Relaxed structures from a DFT study of an ordered monolayer of the silanetriol C12H28O3Si (O-H* + R-Si(OH)3 → O-Si(OH)2R* + H2O, R = dodecyl) on hydroxylated α-Al2O3(0001), with 15.3 bridging OH per nm²

They can include metastable forms, forms that only their symmetry keeps from distorting, and reference structures, such as a clean host or a free molecule. Many lattices were held, and may come from another functional. Learned potentials proposed many of the starting structures, and made any amorphous part.

A free molecule (12 C, 28 H, 3 O and 1 Si atoms), relaxed in rev-vdW-DF2:
44
pbc="F F F"
O 1.032 1.413 -7.405
Si 0.162 0.008 -7.318
O -0.799 -0.206 -8.657
O 1.153 -1.315 -7.32
C -0.78 0.113 -5.721
C 0.11 0.079 -4.466
C -0.687 0.122 -3.161
C 0.196 0.074 -1.914
C -0.592 0.087 -0.605
C 0.295 0.034 0.639
C -0.489 0.021 1.951
C 0.402 -0.029 3.192
C -0.379 -0.055 4.506
C 0.513 -0.101 5.746
C -0.267 -0.133 7.06
C 0.636 -0.173 8.292
H 1.751 1.468 -8.054
H -1.299 0.558 -8.987
H 1.09 -1.912 -8.083
H -1.386 1.038 -5.727
H -1.5 -0.726 -5.695
H 0.731 -0.834 -4.481
H 0.814 0.93 -4.492
H -1.396 -0.728 -3.141
H -1.306 1.038 -3.14
H 0.896 0.932 -1.929
H 0.827 -0.834 -1.95
H -1.224 0.994 -0.565
H -1.29 -0.772 -0.591
H 0.938 -0.866 0.59
H 0.984 0.9 0.633
H -1.134 0.918 2.001
H -1.174 -0.848 1.958
H 1.054 -0.922 3.138
H 1.082 0.845 3.189
H -1.055 -0.931 4.51
H -1.034 0.835 4.559
H 1.186 0.777 5.744
H 1.171 -0.989 5.691
H -0.938 -1.011 7.062
H -0.926 0.753 7.113
H 1.294 0.71 8.329
H 0.054 -0.196 9.225
H 1.282 -1.066 8.278

A slab (7 Al, 12 C, 29 H, 14 O and 1 Si atoms), relaxed in rev-vdW-DF2 with the first 5 atoms held:
63
Lattice="4.4914 -1.5559 0 -0.8983 4.6676 0 0 0 48" pbc="T T F"
Al 0.001 0 1
O 2.917 -0.966 1.137
O 1.299 1.069 1.137
O 3.871 1.453 1.137
Al 0.899 2.593 2.002
Al 2.696 0.52 2.301
O -0.218 1.626 3.303
O 2.301 2.115 3.289
O 0.618 4.044 3.307
Al -0.001 0.002 4.185
Al 0.901 2.595 4.636
O 1.136 0.973 5.498
O 3.851 1.675 5.512
O 2.224 3.572 5.502
Al 2.705 0.503 6.42
Al 0.007 0.004 6.799
O 1.586 -0.44 7.535
H 0.337 2.317 7.488
O 4.14 0.058 7.588
O 2.578 2.076 7.924
H 1.848 -0.497 8.494
H 0.16 1.284 9.185
Si 2.216 2.074 9.54
O 0.902 1.134 9.831
O 1.739 3.664 9.807
H 1.14 3.799 10.565
H 3.924 0.786 10.901
C 3.329 1.701 11.008
H -0.492 4.125 11.103
H 1.715 0.859 12.237
C 2.501 1.633 12.308
H 1.958 2.588 12.466
H 3.824 0.348 13.444
C 3.367 1.353 13.539
H -0.278 3.625 13.564
H 1.716 0.764 14.813
C 2.586 1.451 14.849
H 2.16 2.47 14.941
H 3.811 0.104 16.026
C 3.423 1.141 16.09
H -0.175 3.352 16.104
H 1.748 0.669 17.379
C 2.646 1.318 17.395
H 2.264 2.357 17.451
H 3.83 -0.033 18.606
C 3.468 1.014 18.646
H -0.113 3.203 18.651
H 1.779 0.607 19.937
C 2.691 1.236 19.944
H 2.333 2.284 19.979
H 3.854 -0.116 21.174
C 3.504 0.936 21.203
H -0.07 3.114 21.204
H 1.808 0.559 22.495
C 2.727 1.179 22.496
H 2.378 2.23 22.522
H 3.877 -0.17 23.734
C 3.536 0.883 23.759
H -0.035 3.053 23.753
C 2.751 1.142 25.044
H 1.842 0.517 25.087
H 2.428 2.195 25.106
H 3.352 0.922 25.94

A slab (7 Al, 12 C, 29 H, 14 O and 1 Si atoms), relaxed in rev-vdW-DF2 with the first 5 atoms held:
63
Lattice="4.4914 -1.5559 0 -0.8983 4.6676 0 0 0 48" pbc="T T F"
Al 0.001 0 1
O 2.917 -0.966 1.137
O 1.299 1.069 1.137
O 3.871 1.453 1.137
Al 0.899 2.593 2.002
Al 2.696 0.52 2.299
O -0.217 1.626 3.302
O 2.301 2.115 3.288
O 0.618 4.045 3.306
Al 0 0.001 4.184
Al 0.901 2.595 4.635
O 1.136 0.973 5.497
O 3.852 1.676 5.511
O 2.224 3.574 5.5
Al 2.705 0.505 6.42
Al 0.007 0.006 6.797
O 1.586 -0.44 7.534
H 0.338 2.323 7.485
O 4.143 0.061 7.586
O 2.578 2.08 7.919
H 1.846 -0.491 8.494
H 0.175 1.274 9.161
Si 2.219 2.076 9.538
O 0.911 1.126 9.817
O 1.745 3.665 9.808
H 1.165 3.812 10.579
H -0.461 2.396 10.757
C 3.359 1.68 10.972
H -0.534 4.146 11.13
H 1.791 0.657 12.135
C 2.615 1.377 12.29
H 2.131 2.294 12.682
H 4.045 -0.105 12.914
C 3.579 0.809 13.334
H -0.079 3.08 13.485
H 2.076 -0.189 14.53
C 2.949 0.474 14.684
H 4.327 -1.121 15.138
H 2.551 1.394 15.155
C 3.939 -0.206 15.627
H 0.328 2.007 15.766
H 1.584 3.437 16.855
C 3.363 -0.574 16.992
H -0.635 4.045 17.378
H 2.985 0.336 17.496
C 4.378 -1.274 17.893
H 0.768 0.939 18.024
H 2.058 2.337 19.139
C 2.934 3.002 19.266
H -0.149 2.959 19.625
H 3.454 -0.765 19.786
C -0.519 3.865 20.145
H 1.259 -0.14 20.254
H 2.58 1.257 21.429
C 3.457 1.925 21.531
H 0.378 1.886 21.889
H 3.088 2.829 22.051
C 0.02 2.799 22.4
H 0.901 3.461 22.483
H 3.13 0.217 23.745
C 4.003 0.89 23.797
H 3.69 1.794 24.345
H 0.287 1.941 24.396

A slab (7 Al, 12 C, 29 H, 14 O and 1 Si atoms), relaxed in rev-vdW-DF2 with the first 5 atoms held:
63
Lattice="4.4914 -1.5559 0 -0.8983 4.6676 0 0 0 48" pbc="T T F"
Al 0.001 0 1
O 2.917 -0.966 1.137
O 1.299 1.069 1.137
O 3.871 1.453 1.137
Al 0.899 2.593 2.002
Al 2.695 0.52 2.299
O -0.218 1.625 3.305
O 2.3 2.115 3.289
O 0.617 4.043 3.302
Al 0.001 0.001 4.179
Al 0.899 2.592 4.64
O 1.141 0.967 5.495
O 3.846 1.686 5.503
O 2.213 3.578 5.506
Al 2.717 0.513 6.421
Al 0.004 0.008 6.787
O 4.165 0.052 7.519
O 1.581 -0.442 7.597
H 0.865 3.254 7.605
O 2.522 2.116 7.917
H 4.132 0.255 8.492
H 1.367 0.035 9.111
Si 2.479 1.839 9.561
O -0.503 2.709 9.823
O 1.339 0.703 9.859
H -0.39 2.099 10.575
H 2.475 -0.809 10.808
C 2.28 3.037 10.992
H 4.189 -1.229 11.163
H 2.27 1.263 12.307
H 0.75 2.147 12.287
C 1.849 2.286 12.272
H 2.843 -0.586 13.483
C 2.271 3.025 13.544
H 3.378 3.052 13.59
H 1.94 1.312 14.827
C 1.718 2.398 14.823
H 0.613 2.48 14.824
H 3.007 -0.546 16.077
H 3.382 2.896 16.112
C 2.281 3.027 16.097
H 1.817 1.346 17.38
C 1.683 2.446 17.378
H 0.587 2.616 17.382
H 3.084 -0.533 18.639
H 3.387 2.838 18.653
C 2.295 3.031 18.65
H 1.771 1.372 19.939
C 1.679 2.477 19.934
H 0.591 2.688 19.939
H 3.134 -0.519 21.192
H 3.4 2.819 21.202
C 2.314 3.043 21.203
H 1.756 1.399 22.497
C 1.687 2.505 22.489
H 0.604 2.737 22.494
H 3.163 -0.5 23.745
H 3.412 2.826 23.752
C 2.331 3.062 23.759
C 1.693 2.523 25.039
H 1.777 1.424 25.091
H 0.619 2.773 25.083
H 2.172 2.939 25.939

A slab (21 Al, 24 C, 61 H, 40 O and 2 Si atoms), relaxed in rev-vdW-DF2 with the first 15 atoms held:
148
Lattice="1.7966 12.4468 0 -4.4914 1.5559 0 0 0 48" pbc="T T F"
Al -4.49 1.556 1
Al -0.897 4.668 1
Al -1.796 9.335 1
O -1.574 0.59 1.137
O -3.192 2.625 1.137
O -0.621 3.009 1.137
O -2.472 5.258 1.137
O 0.401 5.737 1.137
O -1.519 7.677 1.137
O 1.121 8.369 1.137
O -0.498 10.404 1.137
O -2.417 12.344 1.137
Al -3.592 4.149 2.002
Al 0.001 7.261 2.002
Al -0.897 11.929 2.002
Al -1.795 2.075 2.298
Al -2.693 6.743 2.304
Al 0.899 9.853 2.299
O -0.22 1.626 3.295
O -2.195 3.666 3.305
O -3.875 5.599 3.306
O -1.109 6.286 3.306
O -3.088 8.33 3.297
O -0.277 8.704 3.301
O -2.018 10.957 3.294
O 0.499 11.457 3.295
O -1.179 13.385 3.298
Al 0.002 0.01 4.171
Al -0.899 4.664 4.183
Al -1.791 9.329 4.174
Al -3.587 4.159 4.647
Al -0.905 11.932 4.631
Al 0.005 7.242 4.651
O -1.411 0.498 5.526
O -3.415 2.526 5.508
O -0.623 3.2 5.521
O -2.264 5.159 5.512
O 0.254 5.616 5.526
O -1.525 7.882 5.517
O -3.168 9.79 5.509
O -0.675 10.293 5.463
O -2.431 12.573 5.479
Al 0.914 9.844 6.399
Al -1.854 2.076 6.456
Al -2.662 6.747 6.517
Al -0.851 4.654 6.759
Al -1.761 9.328 6.764
Al 1.733 12.452 6.764
O -3.03 1.113 7.634
O -2.097 3.597 7.584
H -3.511 4.821 7.632
O -1.219 6.194 7.62
H -0.046 7.931 7.6
O -0.196 8.904 7.595
O -2.134 10.91 7.621
O 0.591 11.297 7.61
H -1.353 11.52 7.64
O -3.832 5.757 7.713
O -0.487 1.458 7.825
O -2.829 8.231 7.838
H -3 1.484 8.543
H -1.876 3.415 8.522
H 0.791 10.968 8.504
H -1.183 6.428 8.571
H -2.627 10.467 9.11
H -0.132 3.697 9.403
Si -0.447 1.483 9.478
Si -2.65 8.302 9.516
H -0.318 8.312 9.768
O -0.736 3.076 9.891
O -1.139 7.79 9.94
O -2.917 9.896 9.888
H -0.631 12.458 9.855
O -3.419 2.601 9.965
H -2.733 3.213 10.293
H -0.167 5.429 10.308
H 1.295 10.897 10.495
C 0.212 12.819 10.465
H -2.705 5.343 10.679
C 0.806 5.739 10.712
H -2.047 1.026 11.226
C 0.847 11.625 11.201
C -2.976 6.126 11.417
H -1.037 10.584 11.418
H 0.536 6.493 11.477
H -2.013 6.47 11.83
H 1.687 11.97 11.83
H -0.337 3.719 12.128
H 0.784 8.988 12.136
C -0.198 10.911 12.06
H -2.86 3.574 12.373
C -3.829 5.513 12.529
C 0.334 9.71 12.841
H -0.633 11.647 12.768
H -1.584 8.722 12.977
C -3.236 4.253 13.164
H 0.501 4.722 13.313
H -0.635 1.674 13.374
H 1.152 10.032 13.515
H 0.134 7.052 13.71
C -0.76 9.021 13.656
H -2.351 4.512 13.777
H -3.313 1.542 13.876
C 0.236 1.936 14.01
C -0.271 7.795 14.426
H -1.205 9.748 14.367
H -2.225 6.88 14.63
C -3.71 2.22 14.661
H -0.163 2.606 14.798
H 0.67 12.1 14.838
H 0.58 8.079 15.076
H -2.845 2.477 15.304
H -0.528 5.141 15.286
C -1.362 7.139 15.276
H -2.06 11.96 15.436
C 1.525 12.374 15.49
C -0.892 5.887 16.021
H -1.749 7.878 16.008
H -0.684 0.622 16.249
C -2.439 12.678 16.193
H -2.86 5.014 16.254
H 0.12 10.171 16.437
H -0.017 6.139 16.651
H -1.566 12.947 16.818
H -1.133 3.257 16.867
C -1.981 5.25 16.886
H -2.598 10.02 17.026
C 0.997 10.436 17.063
C -1.523 3.982 17.61
H -2.336 5.988 17.633
H -3.482 3.08 17.76
C -2.984 10.739 17.777
H 0.622 11.158 17.817
H -0.427 8.245 17.992
H -0.667 4.223 18.272
H -1.78 1.303 18.414
C -2.631 3.314 18.427
H -2.116 11.005 18.413
H -3.17 8.055 18.592
C 0.44 8.496 18.63
C -2.169 2.04 19.137
H -3.02 4.036 19.171
C 0.948 7.233 19.327
H 0.063 9.211 19.385
H -2.992 1.562 19.692
H -1.358 2.255 19.853
H 0.153 6.744 19.913
H -2.71 9.019 20.013

A slab (21 Al, 24 C, 61 H, 40 O and 2 Si atoms), relaxed in rev-vdW-DF2 with the first 15 atoms held:
148
Lattice="2.6948 7.7793 0 -5.3896 6.2234 0 0 0 48" pbc="T T F"
Al -0.897 4.668 1
Al -5.389 6.224 1
Al -1.796 9.335 1
O -0.621 3.009 1.137
O -2.472 5.258 1.137
O 0.401 5.737 1.137
O -4.091 7.293 1.137
O -1.519 7.677 1.137
O 1.121 8.369 1.137
O -3.37 9.925 1.137
O -0.498 10.404 1.137
O -2.417 12.344 1.137
Al 0.899 2.594 2.002
Al -3.592 4.149 2.002
Al 0.001 7.261 2.002
Al -1.795 2.074 2.299
Al 1.797 5.187 2.3
Al -2.694 6.742 2.301
O -0.213 1.624 3.307
O -2.193 3.668 3.294
O 0.614 4.045 3.293
O -3.881 5.604 3.297
O -1.111 6.292 3.298
O 1.4 6.777 3.305
O -3.094 8.335 3.304
O -0.28 8.711 3.289
O -2.019 10.962 3.299
Al -0.899 4.669 4.172
Al 2.693 7.778 4.188
Al -1.791 9.337 4.172
Al 0.899 2.595 4.64
Al -3.594 4.152 4.641
Al 0.005 7.26 4.644
O -0.613 3.233 5.513
O -2.294 5.172 5.477
O 0.227 5.611 5.509
O -4.271 7.176 5.532
O -1.518 7.905 5.496
O 1.312 8.271 5.498
O -3.21 9.823 5.517
O -0.691 10.282 5.472
O -2.41 12.572 5.53
Al -2.684 6.752 6.435
Al 0.89 9.851 6.428
Al 1.792 5.193 6.472
Al -0.902 4.68 6.759
Al -5.382 6.231 6.798
Al -1.82 9.353 6.759
O -2.076 3.56 7.524
H 0.45 2.12 7.584
O -1.32 6.224 7.614
O 1.502 6.709 7.595
O -2.982 8.254 7.631
O -2.206 10.898 7.638
H -1.475 11.552 7.59
O -0.378 1.579 7.669
H -0.575 6.87 7.666
O -0.279 8.886 7.652
O 0.597 4.302 7.825
O -3.878 5.805 7.821
H -2.434 3.635 8.434
H -2.721 7.962 8.537
H 1.427 6.604 8.557
H -0.197 9.2 8.569
H -0.678 2.437 9.186
Si 0.589 4.234 9.471
Si -3.63 5.739 9.463
H -0.424 0.537 9.84
O -0.567 3.115 9.914
O -3.073 4.224 9.896
H -1.607 6.583 9.873
O -0.009 5.725 10.025
O -2.546 6.877 10.008
H -2.389 10.625 9.987
H -2.152 4.045 10.208
H -3.093 12.83 10.264
C -2.532 13.773 10.369
H -3.048 9.067 10.488
C -3.251 10.153 10.479
H 0.279 5.937 10.934
H 1.25 9.231 11.759
C -5.146 6.362 11.856
C -3.367 10.655 11.937
H 1.746 5.503 11.963
H -4.426 7.185 11.998
H 0.814 7.569 12.153
H 0.152 3.36 12.263
H -4.76 5.511 12.449
C 1.565 8.359 12.363
H -2.362 10.633 12.4
C 1.054 3.648 12.832
H -3.845 8.922 13.111
H -0.606 5.976 13.195
H -0.031 10.214 13.457
H -1.488 4.519 13.679
C 1.477 8.727 13.841
H -0.683 8.649 13.948
C -0.673 5.204 13.988
H -0.403 1.648 14.1
C 0.635 4.409 14.1
C 0.129 9.372 14.161
H 1.45 5.088 14.414
H 1.633 7.829 14.471
H -2.523 7.297 14.652
H 0.508 3.696 14.934
H -1.509 11.357 15.066
H -3.19 5.74 15.162
C -1.031 5.862 15.324
C -2.42 6.496 15.412
H -0.265 6.622 15.571
H -2.171 9.811 15.601
C -0.015 9.894 15.587
H -1.904 2.844 15.796
C -1.374 10.55 15.814
H -0.952 5.094 16.119
H -4.217 8.478 16.212
H 0.127 9.066 16.308
H -3.078 12.557 16.572
H -4.856 6.928 16.766
C -2.693 7.068 16.807
C -4.078 7.689 16.976
H -1.923 7.828 17.044
H 1.646 4.794 17.116
C -1.59 11.13 17.211
C -2.97 11.773 17.348
H -3.498 4.1 17.429
H -2.56 6.264 17.558
H -0.399 3.514 17.746
H 0.659 7.566 17.982
H -1.471 10.331 17.97
H -1.081 1.983 18.295
C -4.31 8.289 18.363
C -0.292 2.726 18.516
H -0.024 6.03 18.512
H -3.519 9.035 18.576
C 2.123 6.162 18.715
C 0.731 6.795 18.773
H -2.501 13.146 18.959
H -4.195 7.5 19.132
H -3.181 11.606 19.498
C -0.527 3.33 19.9
H -1.518 3.807 19.971
H 0.232 4.094 20.133
C 0.388 7.414 20.125
H -0.616 7.87 20.117
H 1.111 8.199 20.398
H -0.47 2.558 20.685
H 0.403 6.656 20.925

A slab (21 Al, 24 C, 61 H, 40 O and 2 Si atoms), relaxed in rev-vdW-DF2 with the first 15 atoms held:
148
Lattice="1.7966 12.4468 0 -4.4914 1.5559 0 0 0 48" pbc="T T F"
Al -4.49 1.556 1
Al -0.897 4.668 1
Al -1.796 9.335 1
O -1.574 0.59 1.137
O -3.192 2.625 1.137
O -0.621 3.009 1.137
O -2.472 5.258 1.137
O 0.401 5.737 1.137
O -1.519 7.677 1.137
O 1.121 8.369 1.137
O -0.498 10.404 1.137
O -2.417 12.344 1.137
Al -3.592 4.149 2.002
Al 0.001 7.261 2.002
Al -0.897 11.929 2.002
Al -1.795 2.075 2.302
Al -2.695 6.742 2.299
Al 0.899 9.855 2.298
O -0.22 1.626 3.304
O -2.194 3.67 3.303
O -3.877 5.603 3.298
O -1.116 6.29 3.302
O -3.096 8.331 3.292
O -0.282 8.713 3.293
O -2.01 10.96 3.299
O 0.507 11.451 3.296
O -1.179 13.377 3.306
Al -4.489 1.56 4.19
Al -0.898 4.67 4.18
Al -1.8 9.33 4.166
Al -3.592 4.151 4.644
Al -0.002 7.261 4.64
Al -0.895 11.929 4.633
O -3.376 2.504 5.496
O -0.618 3.241 5.512
O -2.307 5.169 5.518
O 0.21 5.631 5.521
O -1.527 7.894 5.494
O -3.168 9.811 5.478
O -0.653 10.299 5.496
O -2.431 12.555 5.521
O 0.412 12.913 5.522
Al -1.785 2.082 6.442
Al 0.904 9.825 6.441
Al -2.723 6.762 6.481
Al -1.769 9.334 6.743
Al -0.926 4.692 6.77
Al 1.779 12.425 6.8
H -1.428 11.61 7.393
O -2.916 1.076 7.593
H -3.995 3.642 7.561
O -2.115 3.577 7.597
O -2.949 8.299 7.646
O -0.235 8.865 7.595
O -2.116 10.92 7.578
O -0.348 1.566 7.65
O -1.32 6.254 7.664
H -0.558 6.889 7.666
O 0.56 4.355 7.798
O 0.748 11.328 7.85
H 0.03 8.946 8.545
H -2.792 1.105 8.558
H -1.934 3.47 8.562
H -2.72 8.097 8.571
H -1.608 11.229 9.07
H -1.792 5.601 9.245
H -0.493 2.291 9.261
Si 0.581 4.21 9.473
Si 0.55 11.231 9.508
O -1.034 11.562 9.825
H -4.065 2.116 9.893
O -0.561 3.081 9.862
O -2.433 5.185 9.877
H -0.254 6.544 10.006
O 0.669 9.63 10.001
H -2.958 10.927 10.38
C 0.294 5.744 10.532
H -2.324 8.464 10.512
C 1.675 12.3 10.541
H -2.043 13.185 10.948
C -2.988 7.942 11.238
H -1.495 1.363 11.332
H -0.412 5.389 11.308
C -0.74 0.65 11.701
H -3.452 3.421 11.677
H -2.352 7.171 11.707
H 0.242 8.035 11.833
H -1.791 10.323 12.084
C 1.021 7.397 12.288
C -4.124 2.971 12.432
H 0.535 12.412 12.397
H -0.78 3.207 12.783
C -2.388 9.851 12.891
H -3.5 2.255 13.001
H -2.849 5.3 13.126
H 0.514 6.84 13.1
H 0.798 9.994 13.187
C -0.122 2.525 13.355
H -1.668 9.242 13.47
H -1.354 12.356 13.616
C -2.983 10.944 13.785
C -3.45 4.871 13.954
H -0.743 2.101 14.168
H -0.081 5.117 14.379
C -1.941 11.865 14.418
H -2.771 4.179 14.488
H -2.125 7.218 14.608
H 0.903 8.916 14.584
H 1.255 12.017 14.745
C 0.614 4.432 14.902
H -1.217 11.259 14.996
H -2.662 1.848 15.218
C -2.543 12.937 15.329
C -2.694 6.781 15.454
H 0.035 4.001 15.742
H 0.683 7.02 15.917
C -3.283 1.368 16
H -1.994 6.089 15.96
H -1.351 9.128 16.076
H 1.33 10.893 16.107
H -0.024 1.565 16.328
C -3.094 7.896 16.419
H -0.796 13.175 16.582
H -2.122 3.741 16.819
C -3.855 2.453 16.914
C -1.904 8.702 16.938
H 0.849 5.903 17.277
H -1.194 8.024 17.449
H -3.021 10.5 17.379
H -0.572 11.064 17.513
C -2.766 3.282 17.596
H -0.01 0.432 17.684
H -3.983 5.035 17.94
C -2.302 9.831 17.888
H -2.105 2.609 18.176
H -1.58 5.712 18.364
C -1.113 10.653 18.386
C -3.302 4.381 18.513
H -2.844 9.404 18.755
H -2.23 12.474 18.826
H -0.397 9.986 18.901
C -2.191 5.223 19.142
H -3.92 3.922 19.308
C -1.517 11.794 19.319
H -0.646 12.392 19.633
H -1.515 4.599 19.749
H -2.596 6.014 19.793
H -2.003 11.407 20.23

A slab (21 Al, 9 H and 36 O atoms), relaxed in rev-vdW-DF2 with the first 15 atoms held:
66
Lattice="1.7966 12.4468 0 -4.4914 1.5559 0 0 0 48" pbc="T T F"
Al -4.49 1.556 1
Al -0.897 4.668 1
Al -1.796 9.335 1
O -1.574 0.59 1.137
O -3.192 2.625 1.137
O -0.621 3.009 1.137
O -2.472 5.258 1.137
O 0.401 5.737 1.137
O -1.519 7.677 1.137
O 1.121 8.369 1.137
O -0.498 10.404 1.137
O -2.417 12.344 1.137
Al -3.592 4.149 2.002
Al 0.001 7.261 2.002
Al -0.897 11.929 2.002
Al -1.796 2.073 2.301
Al -2.694 6.745 2.299
Al 0.899 9.854 2.3
O -0.216 1.626 3.307
O -2.193 3.668 3.307
O -3.876 5.599 3.307
O -1.119 6.287 3.296
O -3.093 8.332 3.294
O -0.282 8.71 3.291
O -2.011 10.96 3.294
O 0.503 11.452 3.291
O -1.177 13.386 3.3
Al -0.901 4.676 4.179
Al -1.794 9.334 4.183
Al -2.693 13.999 4.182
Al -3.594 4.151 4.643
Al 0.007 7.27 4.636
Al -0.901 11.92 4.637
O -3.386 2.526 5.527
O -0.626 3.225 5.531
O -2.292 5.15 5.53
O 0.207 5.63 5.501
O -1.518 7.889 5.489
O -3.164 9.809 5.485
O -0.66 10.291 5.482
O -2.42 12.569 5.495
O 0.405 12.925 5.506
Al -1.805 2.065 6.424
Al -2.695 6.786 6.436
Al 0.923 9.822 6.443
Al -0.876 4.688 6.771
Al -1.743 9.359 6.788
Al 1.744 12.42 6.785
O -2.968 1.131 7.613
O -1.277 6.244 7.642
O -2.959 8.283 7.604
O -2.159 10.9 7.647
O -0.458 1.511 7.72
O -2.089 3.616 7.707
O -3.85 5.888 7.728
H -0.026 7.94 7.699
O -0.223 8.903 7.65
O 0.61 11.307 7.656
H -1.369 11.486 7.669
H -4.067 3.487 7.78
H -3.447 5.006 7.84
H -1.704 3.279 8.538
H -2.869 8.078 8.547
H 0.864 10.905 8.505
H -2.742 1.12 8.553
H -1.581 6.156 8.56
